Relaxed point defects in CaLu2O4 (Pnma)

Each is one defect in a periodic cell, named by the atoms that it adds and removes. Nearby atoms may have rearranged, and its site needn't be the most stable one. Unless it was free, the lattice is the bulk crystal's, which may come from another functional.

One interstitial H atom (Ca12HLu24O48, charge +1), loosely relaxed in r2SCAN+rVV10:
85
Lattice="9.6232 0 0 0 9.8378 0 0 0 11.5032" pbc="T T T"
O 1.292 2.431 0.21
O 1.293 5.733 0.207
O 1.286 9.001 0.219
O 4.069 9.001 0.932
O 4.064 2.44 0.959
O 4.065 5.723 0.958
Lu 8.878 2.433 1.232
Lu 8.879 5.732 1.23
Lu 5.597 0.797 1.281
Lu 5.585 4.081 1.301
Lu 5.598 7.366 1.28
Lu 8.899 9.001 1.269
Ca 2.368 0.804 1.701
Ca 2.369 4.082 1.697
Ca 2.37 7.367 1.699
O 6.879 2.443 2.107
O 6.879 5.72 2.105
O 6.887 9.001 2.105
O 9.572 4.083 2.373
O 9.558 7.35 2.45
O 9.557 0.813 2.45
O 4.763 0.794 3.291
O 4.755 4.083 3.323
O 4.76 7.372 3.289
O 2.062 2.458 3.636
O 2.06 5.703 3.641
O 2.073 9.001 3.638
Ca 7.198 0.798 4.021
Ca 7.196 7.364 4.019
Ca 7.112 4.081 4.053
Lu 4.079 2.404 4.447
Lu 0.684 4.081 4.354
Lu 4.078 5.762 4.447
Lu 0.788 0.801 4.453
Lu 0.79 7.362 4.453
Lu 4.086 9 4.487
O 8.852 2.445 4.812
O 8.852 5.717 4.814
O 8.882 9 4.792
O 6.048 2.475 5.531
O 6.048 5.689 5.533
O 6.11 9.001 5.529
O 3.52 0.804 5.986
O 3.429 4.087 6.027
O 3.519 7.363 5.989
H 2.404 4.086 6.147
O 0.929 4.076 6.583
O 0.738 0.782 6.665
O 0.737 7.378 6.665
Lu 5.537 0.808 7.024
Lu 8.872 2.427 7.021
Lu 8.869 5.734 7.025
Lu 5.534 7.359 7.025
Lu 8.821 9.002 7.008
Lu 5.57 4.081 7.071
Ca 2.422 9.004 7.453
Ca 2.399 2.33 7.61
Ca 2.396 5.838 7.601
O 7.568 0.838 7.841
O 7.568 7.325 7.84
O 7.588 4.079 7.853
O 4.886 2.441 8.243
O 4.887 5.722 8.244
O 4.904 9.002 8.227
O 0.198 2.446 8.959
O 0.2 5.718 8.958
O 0.051 9.001 9.014
O 2.744 0.792 9.39
O 2.76 4.078 9.413
O 2.744 7.372 9.389
Ca 7.213 2.439 9.774
Ca 7.21 5.725 9.776
Ca 7.241 9.001 9.773
Lu 0.72 0.791 10.226
Lu 0.738 4.083 10.228
Lu 0.72 7.372 10.225
Lu 4.034 9 10.217
Lu 4.026 2.444 10.254
Lu 4.021 5.717 10.252
O 5.553 0.809 10.575
O 5.548 4.081 10.588
O 5.552 7.353 10.575
O 8.331 0.804 11.241
O 8.335 4.082 11.215
O 8.328 7.359 11.239
